Relaxed structures: Fm-3m NaBr(100) on Cmcm TlI(001)

5 cells of NaBr(100) on 3 of TlI(001), with [031] along [310]; the film is strained by +4.6% and −2.4% in the plane and −0.2% along its normal. The learned potential PET-MAD placed the film on the substrate, for up to three pairs of terminations. DFT then relaxed up to 6 Å on each side of the interface, with the rest of the substrate held and the rest of the film rigid, and the same atoms of each slab alone.

The interface (35 Br, 21 I, 35 Na and 21 Tl atoms), relaxed in r2SCAN+rVV10:
112
Lattice="6.8889 6.4261 0 -6.8889 6.4261 0 0 0 50.4" pbc="T T F"
Tl -2.304 4.949 6.935
Tl 2.289 4.949 6.935
I -4.596 7.952 6.864
I -0.004 7.952 6.864
I 4.589 7.952 6.864
Tl -0.007 11.375 6.935
Tl -0.001 1.307 9.45
Tl -2.298 7.733 9.45
Tl 2.295 7.733 9.45
I -4.596 4.619 9.479
I -0.003 4.618 9.479
I 4.589 4.618 9.479
Tl -2.296 5.073 12.155
Tl 2.296 5.073 12.155
I -4.593 8.178 12.155
I 0 8.178 12.155
I 4.593 8.178 12.155
Tl 0 11.499 12.155
Tl 0 1.353 14.763
I -4.593 4.674 14.763
I 0 4.674 14.763
I 4.593 4.674 14.763
Tl -2.296 7.779 14.763
Tl 2.296 7.779 14.763
Tl -2.296 5.073 17.371
Tl 2.296 5.073 17.371
I -4.593 8.178 17.371
I 0 8.178 17.371
I 4.593 8.178 17.371
Tl 0 11.499 17.371
Tl -2.309 7.759 19.946
I -4.599 4.647 20.048
I -0.059 4.64 20.015
I 4.629 4.625 19.985
Tl 2.334 7.775 19.996
Tl 0.016 1.335 20.052
Tl 2.232 5.156 22.503
Tl -2.417 5.251 22.618
I 4.606 7.917 22.617
I -0.022 7.976 22.573
I -4.529 8.083 22.594
Tl -0.151 11.426 22.582
Na 2.835 2.702 25.736
Br 1.461 5.338 25.731
Br -1.353 10.6 25.67
Na 4.223 6.813 25.764
Na 0.092 7.987 25.75
Br 2.78 9.354 25.845
Br 0.094 1.506 25.947
Br -2.6 6.579 25.851
Na -1.28 4.002 25.993
Na -5.408 5.453 26.012
Br 2.86 2.818 28.74
Na 1.478 5.391 28.737
Br 4.196 6.68 28.749
Br 0.079 7.968 28.733
Na -1.32 10.538 28.716
Na 0.087 1.535 28.811
Br -1.281 4.108 28.84
Br -5.438 5.388 28.848
Na -2.656 6.677 28.782
Na 2.821 9.245 28.767
Br 0.084 1.538 31.717
Na 2.84 2.823 31.717
Na -1.294 4.108 31.717
Na -5.427 5.393 31.717
Br 1.462 5.393 31.717
Br -2.671 6.679 31.717
Na 4.217 6.679 31.717
Na 0.084 7.964 31.717
Br 2.84 9.249 31.717
Br -1.294 10.534 31.717
Na 0.084 1.538 34.656
Br 2.84 2.823 34.656
Br -1.294 4.108 34.656
Br -5.427 5.393 34.656
Na 1.462 5.393 34.656
Na -2.671 6.679 34.656
Br 4.217 6.679 34.656
Br 0.084 7.964 34.656
Na 2.84 9.249 34.656
Na -1.294 10.534 34.656
Br 0.084 1.538 37.595
Na 2.84 2.823 37.595
Na -1.294 4.108 37.595
Na -5.427 5.393 37.595
Br 1.462 5.393 37.595
Br -2.671 6.679 37.595
Na 4.217 6.679 37.595
Na 0.084 7.964 37.595
Br 2.84 9.249 37.595
Br -1.294 10.534 37.595
Br 2.837 2.821 40.518
Br -1.297 4.106 40.518
Br -5.43 5.391 40.518
Br 4.214 6.676 40.518
Br 0.081 7.962 40.518
Na 0.094 1.543 40.556
Na 1.472 5.399 40.556
Na -2.661 6.684 40.556
Na 2.85 9.254 40.556
Na -1.283 10.54 40.556
Na 2.841 2.823 43.406
Na -1.292 4.108 43.406
Na -5.426 5.394 43.406
Na 4.219 6.679 43.406
Na 0.085 7.964 43.406
Br 0.084 1.536 43.534
Br 1.462 5.391 43.534
Br -2.672 6.677 43.534
Br 2.839 9.247 43.534
Br -1.294 10.532 43.534

The strained slab of Fm-3m NaBr(100) alone (35 Br and 35 Na atoms), relaxed in r2SCAN+rVV10:
70
Lattice="6.8889 6.4261 0 -6.8889 6.4261 0 0 0 32" pbc="T T F"
Br 0.087 1.543 7.124
Br 1.466 5.399 7.125
Br -2.668 6.682 7.122
Br 2.84 9.253 7.124
Br -1.292 10.537 7.125
Na 2.849 2.832 7.253
Na -1.286 4.116 7.252
Na -5.418 5.4 7.254
Na 4.226 6.685 7.257
Na 0.1 7.97 7.253
Na 0.086 1.536 10.091
Br 2.843 2.826 10.135
Br -1.294 4.109 10.134
Br -5.426 5.397 10.135
Na 1.462 5.394 10.092
Na -2.67 6.682 10.089
Br 4.219 6.68 10.136
Br 0.086 7.965 10.135
Na 2.837 9.252 10.091
Na -1.299 10.529 10.091
Br 0.085 1.537 13.06
Na 2.841 2.822 13.06
Na -1.292 4.107 13.06
Na -5.426 5.392 13.06
Br 1.463 5.392 13.06
Br -2.67 6.678 13.06
Na 4.219 6.677 13.06
Na 0.085 7.963 13.06
Br 2.841 9.248 13.06
Br -1.293 10.533 13.06
Na 0.085 1.537 16
Br 2.841 2.822 16
Br -1.292 4.107 16
Br -5.426 5.392 16
Na 1.463 5.392 16
Na -2.67 6.678 16
Br 4.219 6.677 16
Br 0.085 7.963 16
Na 2.841 9.248 16
Na -1.293 10.533 16
Br 0.085 1.537 18.939
Na 2.841 2.822 18.939
Na -1.292 4.107 18.939
Na -5.426 5.392 18.939
Br 1.463 5.392 18.939
Br -2.67 6.678 18.939
Na 4.219 6.677 18.939
Na 0.085 7.963 18.939
Br 2.841 9.248 18.939
Br -1.293 10.533 18.939
Na 0.096 1.542 21.9
Br 2.838 2.82 21.862
Br -1.296 4.105 21.862
Br -5.429 5.39 21.862
Na 1.473 5.398 21.9
Na -2.66 6.683 21.9
Br 4.216 6.675 21.862
Br 0.082 7.96 21.862
Na 2.851 9.253 21.9
Na -1.282 10.539 21.9
Na 2.842 2.822 24.75
Na -1.291 4.107 24.75
Na -5.425 5.392 24.75
Na 4.22 6.678 24.75
Na 0.087 7.963 24.75
Br 0.085 1.535 24.878
Br 1.463 5.39 24.878
Br -2.671 6.676 24.878
Br 2.84 9.246 24.878
Br -1.293 10.531 24.878
